Relaxed surfaces of TaCo8Se18 (R-3m)

Miller indices refer to the conventional cell with roughly a = 10.4 Å, c = 15.9 Å. A slab's termination, or an adsorbate's site, needn't be the most stable one. Unless it was free, the lattice is the bulk crystal's, which may come from another functional.

A (0001) slab (16 Co, 36 Se and 2 Ta atoms), relaxed in r2SCAN+rVV10 with the first 18 atoms held:
54
Lattice="10.2806 0 0 -5.1403 8.9032 0 0 0 23.3588" pbc="T T F"
Se 5.14 1 10.099
Se 3.437 3.951 10.099
Se 6.844 3.951 10.099
Se 0 3.922 10.244
Se -1.744 6.942 10.244
Se 1.744 6.942 10.244
Se 1.801 1.04 10.428
Se 8.479 1.04 10.428
Se 5.14 6.823 10.428
Se -1.801 4.895 12.931
Se 1.801 4.895 12.931
Se 0 8.016 12.931
Se 0 2.013 13.114
Se -3.397 7.897 13.114
Se 3.397 7.897 13.114
Se 3.437 1.984 13.259
Se 6.844 1.984 13.259
Se 5.14 4.935 13.259
Se 0 2.104 7.438
Se -3.318 7.851 7.438
Se 3.318 7.851 7.438
Se 3.406 1.966 7.584
Se 6.875 1.966 7.584
Se 5.14 4.97 7.584
Se -1.724 4.94 7.765
Se 1.724 4.94 7.765
Se 0 7.926 7.765
Co 5.14 2.968 8.826
Ta 0 0 8.869
Co 3.314 0.022 8.961
Co 6.966 0.022 8.961
Co 1.676 2.859 8.961
Co 8.604 2.859 8.961
Co 3.502 6.022 8.961
Co 6.778 6.022 8.961
Co 0 5.935 9.089
Co 0 0 14.27
Co -1.676 3.076 14.398
Co 1.676 3.076 14.398
Co -3.314 5.914 14.398
Co 3.314 5.914 14.398
Co -1.638 8.817 14.398
Co 1.638 8.817 14.398
Co 5.14 2.968 14.532
Ta 0 5.935 14.49
Se 1.724 0.995 15.594
Se 8.557 0.995 15.594
Se 5.14 6.912 15.594
Se 5.14 0.965 15.775
Se 3.406 3.969 15.775
Se 6.875 3.969 15.775
Se 0 3.831 15.921
Se -1.822 6.988 15.921
Se 1.822 6.988 15.921
